Relaxed structures from a DFT study of the reaction OH* + MeSO3H → O3SMe* + H2O (surface group's replacement) on hydroxylated monoclinic HfO2(-111), with 2.3 terminal OH and 2.3 bridging OH per nm²

They can include metastable forms and reference structures, such as a clean host or a free molecule. Learned potentials proposed many of the starting structures, and made any amorphous part.

A slab (CH14Hf36O80S), relaxed in r2SCAN+rVV10 with the first 45 atoms held:
132
Lattice="11.8704 0 0 -4.9449 11.0328 0 0 0 30" pbc="T T F"
H 5.751 0.775 6.004
H 0.148 4.439 6
H 6.411 8.122 6.001
O 6.536 0.742 6.556
O 0.933 4.409 6.553
O 7.196 8.091 6.554
H 7.313 2.317 6.789
H 1.708 5.995 6.787
H -3.897 9.674 6.787
O 7.827 3.063 7.194
O 2.221 6.74 7.193
O -3.384 10.418 7.194
O 10.59 0.437 7.717
O 4.985 4.115 7.717
O -0.62 7.793 7.717
O 4.18 0.523 7.891
O -1.425 4.201 7.891
O 4.84 7.878 7.891
O 1.743 1.992 8.309
Hf 9.5 2.307 8.263
O 8.008 5.67 8.308
Hf 3.895 5.984 8.263
O 2.403 9.348 8.307
Hf -1.71 9.662 8.263
Hf 6.26 0.164 8.485
O 8.253 0.694 8.528
Hf 3.756 2.563 8.468
Hf 0.655 3.841 8.484
O 2.648 4.372 8.528
Hf -1.849 6.241 8.467
Hf 6.92 7.519 8.484
O -2.957 8.05 8.527
Hf 4.416 9.918 8.467
Hf 0.508 0.409 8.787
Hf 6.774 4.087 8.787
Hf 1.168 7.764 8.787
O 5.817 2.115 9.188
O 0.213 5.793 9.187
O 6.478 9.47 9.187
O -0.555 2.245 9.378
O 5.71 5.923 9.378
O 0.105 9.6 9.378
O 8.502 3.201 9.729
O 2.897 6.879 9.728
O -2.708 10.556 9.728
O 3.702 2.771 10.432
O -1.904 6.433 10.429
O 4.359 10.123 10.447
O 6.626 0.146 10.804
O 1.009 3.825 10.775
O 7.265 7.526 10.811
O 0.209 0.298 10.942
O 6.465 3.977 10.945
O 0.859 7.653 10.938
Hf 5.507 1.985 11.295
Hf -0.104 5.646 11.291
Hf 6.115 9.349 11.319
Hf -0.269 2.279 11.546
Hf 0.389 9.635 11.541
O 4.229 0.419 11.577
O -1.381 4.088 11.609
Hf 5.993 5.967 11.591
O 4.873 7.766 11.618
O 9.632 1.671 11.685
Hf 8.511 3.487 11.747
O 4.026 5.356 11.692
O -1.601 9.041 11.666
Hf -2.678 10.888 11.722
Hf 2.906 7.161 11.766
Hf 8.385 0.108 12.031
Hf 2.756 3.795 11.981
Hf -2.835 7.452 11.953
O 1.767 1.815 12.34
O 8.035 5.466 12.326
O 2.405 9.142 12.361
O 7.24 1.95 12.511
O 1.624 5.616 12.494
O -3.966 9.326 12.526
O 4.54 2.989 12.849
O -1.051 6.677 12.841
O 5.22 10.317 12.919
O -0.276 2.547 13.575
O 6.009 6.264 13.629
O 0.305 9.874 13.581
O 8.808 3.525 13.907
O 3.176 7.156 13.936
O -2.374 10.924 13.861
O -3.171 7.329 14.045
O 2.423 3.668 14.083
O 3.062 11.027 14.099
Hf 1.472 1.707 14.505
Hf 7.737 5.337 14.477
Hf 2.085 9.02 14.472
Hf -3.625 9.324 14.577
O -0.023 5.081 14.73
O 5.577 1.375 14.765
Hf 7.584 1.916 14.803
Hf 4.489 3.217 14.813
Hf 1.981 5.605 14.811
Hf -1.135 6.877 14.807
O 6.353 8.745 14.949
O 0.292 0.098 14.981
Hf -1.264 3.473 15.036
O 6.503 3.74 14.961
O 0.854 7.458 15.017
Hf 5.152 10.58 14.982
Hf -0.626 10.836 15.063
Hf 4.991 7.169 15.198
O 9.659 1.597 15.409
O 4.057 5.227 15.425
O 3.865 9 15.401
O -1.755 8.963 15.475
O 3.249 1.666 15.582
O -2.345 5.335 15.568
O 0.421 2.728 16.091
O 6.763 6.26 16.057
O 1.051 10.054 16.099
H 0.93 3.47 16.511
H 1.569 10.82 16.474
O 7.322 1.284 16.728
O 1.686 5.047 16.742
H 6.944 6.343 16.995
H 8.133 1.219 17.24
O 5.382 10.2 17.163
H 2.47 5.019 17.297
O 5.024 7.739 17.333
H 2.81 9.348 17.919
S 5.139 9.04 18.069
C 3.528 9.307 18.737
O 6.093 8.965 19.131
H 3.548 10.245 19.289
H 3.307 8.478 19.405

A slab (CH14Hf36O80S), relaxed in r2SCAN+rVV10 with the first 45 atoms held:
132
Lattice="11.8704 0 0 -4.9449 11.0328 0 0 0 30" pbc="T T F"
H 5.751 0.775 6.004
H 0.148 4.439 6
H 6.411 8.122 6.001
O 6.536 0.742 6.556
O 0.933 4.409 6.553
O 7.196 8.091 6.554
H 7.313 2.317 6.789
H 1.708 5.995 6.787
H -3.897 9.674 6.787
O 7.827 3.063 7.194
O 2.221 6.74 7.193
O -3.384 10.418 7.194
O 10.59 0.437 7.717
O 4.985 4.115 7.717
O -0.62 7.793 7.717
O 4.18 0.523 7.891
O -1.425 4.201 7.891
O 4.84 7.878 7.891
O 1.743 1.992 8.309
Hf 9.5 2.307 8.263
O 8.008 5.67 8.308
Hf 3.895 5.984 8.263
O 2.403 9.348 8.307
Hf -1.71 9.662 8.263
Hf 6.26 0.164 8.485
O 8.253 0.694 8.528
Hf 3.756 2.563 8.468
Hf 0.655 3.841 8.484
O 2.648 4.372 8.528
Hf -1.849 6.241 8.467
Hf 6.92 7.519 8.484
O -2.957 8.05 8.527
Hf 4.416 9.918 8.467
Hf 0.508 0.409 8.787
Hf 6.774 4.087 8.787
Hf 1.168 7.764 8.787
O 5.817 2.115 9.188
O 0.213 5.793 9.187
O 6.478 9.47 9.187
O -0.555 2.245 9.378
O 5.71 5.923 9.378
O 0.105 9.6 9.378
O 8.502 3.201 9.729
O 2.897 6.879 9.728
O -2.708 10.556 9.728
O 3.702 2.771 10.432
O -1.904 6.433 10.429
O 4.359 10.123 10.447
O 6.626 0.145 10.804
O 1.008 3.825 10.775
O 7.265 7.526 10.811
O 0.209 0.298 10.942
O 6.465 3.977 10.945
O 0.859 7.653 10.937
Hf 5.507 1.985 11.295
Hf -0.104 5.646 11.291
Hf 6.115 9.349 11.319
Hf -0.269 2.279 11.546
Hf 0.389 9.635 11.541
O 4.229 0.419 11.577
O -1.381 4.088 11.609
Hf 5.992 5.968 11.591
O 4.873 7.766 11.618
O 9.632 1.671 11.685
Hf 8.511 3.487 11.747
O 4.026 5.356 11.692
O -1.601 9.041 11.665
Hf -2.678 10.888 11.722
Hf 2.906 7.161 11.766
Hf 8.385 0.108 12.031
Hf 2.756 3.795 11.981
Hf -2.835 7.452 11.952
O 1.767 1.815 12.34
O 8.035 5.466 12.326
O 2.405 9.142 12.361
O 7.24 1.95 12.511
O 1.624 5.616 12.494
O -3.966 9.326 12.526
O 4.54 2.989 12.849
O -1.051 6.677 12.841
O 5.22 10.316 12.919
O -0.277 2.546 13.575
O 6.009 6.264 13.629
O 0.305 9.874 13.581
O 8.808 3.525 13.907
O 3.176 7.156 13.936
O -2.374 10.924 13.861
O -3.171 7.328 14.045
O 2.423 3.668 14.083
O 3.062 11.026 14.099
Hf 1.472 1.706 14.505
Hf 7.737 5.337 14.477
Hf 2.085 9.02 14.472
Hf -3.625 9.324 14.577
O -0.023 5.081 14.729
O 5.577 1.375 14.765
Hf 7.584 1.916 14.803
Hf 4.488 3.217 14.813
Hf 1.981 5.605 14.811
Hf -1.135 6.877 14.807
O 6.353 8.745 14.949
O 0.292 0.098 14.982
Hf -1.264 3.473 15.036
O 6.503 3.74 14.962
O 0.854 7.458 15.017
Hf 5.152 10.58 14.983
Hf -0.626 10.836 15.062
Hf 4.992 7.169 15.198
O 9.659 1.597 15.409
O 4.056 5.227 15.425
O 3.865 9 15.401
O -1.755 8.963 15.475
O 3.249 1.666 15.582
O -2.345 5.335 15.568
O 0.421 2.728 16.091
O 6.762 6.26 16.057
O 1.051 10.054 16.099
H 0.93 3.47 16.511
H 1.569 10.82 16.474
O 7.321 1.284 16.729
O 1.686 5.045 16.741
H 6.943 6.343 16.995
H 8.133 1.22 17.24
O 5.384 10.2 17.163
H 2.469 5.019 17.298
O 5.026 7.74 17.335
H 2.807 9.348 17.91
S 5.136 9.042 18.069
C 3.523 9.31 18.729
O 6.084 8.968 19.136
H 3.54 10.249 19.279
H 3.3 8.483 19.4
